Relaxed crystal structures

RbFeTi3O8 (Cm), relaxed in r2SCAN+U:
{"group": "Cm", "cell": {"a": 14.281, "b": 3.009, "c": 10.15, "beta": 134.59}, "sites": [["Rb", "2a", 0, 0, 0], ["Fe", "2a", 0.1506, 0, 0.8157], ["Ti", "2a", 0.3353, 0, 0.4896], ["Ti", "2a", 0.6612, 0, 0.5163], ["Ti", "2a", 0.8416, 0, 0.176], ["O", "2a", 0.0401, 0, 0.3781], ["O", "2a", 0.2927, 0, 0.6376], ["O", "2a", 0.3325, 0, 0.2958], ["O", "2a", 0.3507, 0, 0.0612], ["O", "2a", 0.6587, 0, 0.9596], ["O", "2a", 0.6696, 0, 0.7081], ["O", "2a", 0.7055, 0, 0.364], ["O", "2a", 0.9562, 0, 0.6246]]}

MgZnNiMnTi4O12 (P1), relaxed in r2SCAN+U:
{"group": "P1", "cell": {"a": 5.082, "b": 5.494, "c": 8.808, "alpha": 105.41, "beta": 90.03, "gamma": 117.49}, "sites": [["Mg", "1a", -0.0001, -0.0001, 0.0005], ["Zn", "1a", 0.5075, 0.0196, 0.4975], ["Ni", "1a", 0.4415, 0.884, 0.1451], ["Mn", "1a", 0.9271, 0.8582, 0.6388], ["Ti", "1a", 0.1817, 0.3762, 0.3919], ["Ti", "1a", 0.2511, 0.501, 0.7512], ["Ti", "1a", 0.69, 0.3724, 0.8936], ["Ti", "1a", 0.7467, 0.5006, 0.2434], ["O", "1a", 0.0075, 0.675, 0.8016], ["O", "1a", 0.0301, 0.6711, 0.4262], ["O", "1a", 0.4113, 0.2052, 0.7072], ["O", "1a", 0.4272, 0.198, 0.3436], ["O", "1a", 0.4602, 0.1962, 0.0389], ["O", "1a", 0.4611, 0.6721, 0.6007], ["O", "1a", 0.5019, 0.6729, 0.2923], ["O", "1a", 0.5336, 0.6765, 0.9352], ["O", "1a", 0.8995, 0.1936, 0.2063], ["O", "1a", 0.9339, 0.1998, 0.8477], ["O", "1a", 0.9579, 0.2023, 0.5388], ["O", "1a", 0.9773, 0.6753, 0.1003]]}

NaFeTi3O8 (Cm), relaxed in r2SCAN+U:
{"group": "Cm", "cell": {"a": 12.302, "b": 3.81, "c": 6.511, "beta": 107.41}, "sites": [["Na", "2a", 0, 0, 0], ["Fe", "2a", 0.3054, 0, 0.7397], ["Ti", "2a", 0.4047, 0, 0.3249], ["Ti", "2a", 0.6093, 0, 0.7335], ["Ti", "2a", 0.7075, 0, 0.3252], ["O", "2a", 0.1405, 0, 0.749], ["O", "2a", 0.2421, 0, 0.3725], ["O", "2a", 0.3849, 0, 0.0392], ["O", "2a", 0.4523, 0, 0.6683], ["O", "2a", 0.5663, 0, 0.4034], ["O", "2a", 0.634, 0, 0.0427], ["O", "2a", 0.7683, 0, 0.681], ["O", "2a", 0.8691, 0, 0.3282]]}
